Relaxed crystal structures

NaCr5Se8 (C2/m), relaxed in r2SCAN:
{"group": "C2/m", "cell": {"a": 19.059, "b": 3.664, "c": 8.987, "beta": 106.44}, "sites": [["Na", "2a", 0, 0, 0], ["Cr", "2d", 0, 0.5, 0.5], ["Cr", "4i", 0.1561, 0, 0.4664], ["Cr", "4i", 0.2044, 0, 0.8338], ["Se", "4i", 0.0774, 0, 0.6475], ["Se", "4i", 0.2629, 0, 0.3469], ["Se", "4i", 0.3303, 0, 0.0119], ["Se", "4i", 0.4212, 0, 0.6892]]}

RbCr5Te2Se6 (C2/m), relaxed in r2SCAN:
{"group": "C2/m", "cell": {"a": 19.46, "b": 3.793, "c": 9.52, "beta": 108.53}, "sites": [["Rb", "2a", 0, 0, 0], ["Cr", "2d", 0, 0.5, 0.5], ["Cr", "4i", 0.1513, 0, 0.4748], ["Cr", "4i", 0.2032, 0, 0.8396], ["Se", "4i", 0.077, 0, 0.6452], ["Te", "4i", 0.2566, 0, 0.3366], ["Se", "4i", 0.3291, 0, 0.0191], ["Se", "4i", 0.4223, 0, 0.6705]]}

RbCr5Te4Se4 (C2/m), relaxed in r2SCAN:
{"group": "C2/m", "cell": {"a": 19.8, "b": 3.869, "c": 9.789, "beta": 109.41}, "sites": [["Rb", "2a", 0, 0, 0], ["Cr", "2d", 0, 0.5, 0.5], ["Cr", "4i", 0.1573, 0, 0.4827], ["Cr", "4i", 0.204, 0, 0.8393], ["Se", "4i", 0.0793, 0, 0.6369], ["Te", "4i", 0.2552, 0, 0.3326], ["Se", "4i", 0.3274, 0, 0.0256], ["Te", "4i", 0.4226, 0, 0.6827]]}

RbCr5Te6Se2 (C2/m), relaxed in r2SCAN:
{"group": "C2/m", "cell": {"a": 19.939, "b": 3.938, "c": 9.98, "beta": 109.25}, "sites": [["Rb", "2a", 0, 0, 0], ["Cr", "2d", 0, 0.5, 0.5], ["Cr", "4i", 0.1559, 0, 0.4776], ["Cr", "4i", 0.2013, 0, 0.823], ["Se", "4i", 0.0783, 0, 0.6291], ["Te", "4i", 0.2577, 0, 0.3409], ["Te", "4i", 0.3332, 0, 0.0239], ["Te", "4i", 0.4235, 0, 0.6822]]}

NaCr5Te6Se2 (C2/m), relaxed in r2SCAN:
{"group": "C2/m", "cell": {"a": 20.071, "b": 3.906, "c": 9.721, "beta": 110.43}, "sites": [["Na", "2a", 0, 0, 0], ["Cr", "2d", 0, 0.5, 0.5], ["Cr", "4i", 0.1525, 0, 0.4637], ["Cr", "4i", 0.2011, 0, 0.8229], ["Se", "4i", 0.0794, 0, 0.6243], ["Te", "4i", 0.2599, 0, 0.3454], ["Te", "4i", 0.3348, 0, 0.0229], ["Te", "4i", 0.4317, 0, 0.704]]}

KCr5Te6Se2 (C2/m), relaxed in r2SCAN:
{"group": "C2/m", "cell": {"a": 19.943, "b": 3.927, "c": 9.909, "beta": 109.61}, "sites": [["K", "2a", 0, 0, 0], ["Cr", "2d", 0, 0.5, 0.5], ["Cr", "4i", 0.1549, 0, 0.4735], ["Cr", "4i", 0.2013, 0, 0.823], ["Se", "4i", 0.0787, 0, 0.6278], ["Te", "4i", 0.2583, 0, 0.3421], ["Te", "4i", 0.334, 0, 0.0236], ["Te", "4i", 0.4261, 0, 0.6887]]}

RbCr5S8 (C2/m), relaxed in r2SCAN:
{"group": "C2/m", "cell": {"a": 18.009, "b": 3.5, "c": 8.739, "beta": 105.45}, "sites": [["Rb", "2a", 0, 0, 0], ["Cr", "2d", 0, 0.5, 0.5], ["Cr", "4i", 0.1607, 0, 0.4809], ["Cr", "4i", 0.2051, 0, 0.8331], ["S", "4i", 0.0762, 0, 0.6495], ["S", "4i", 0.2604, 0, 0.3414], ["S", "4i", 0.3282, 0, 0.0154], ["S", "4i", 0.4127, 0, 0.6666]]}
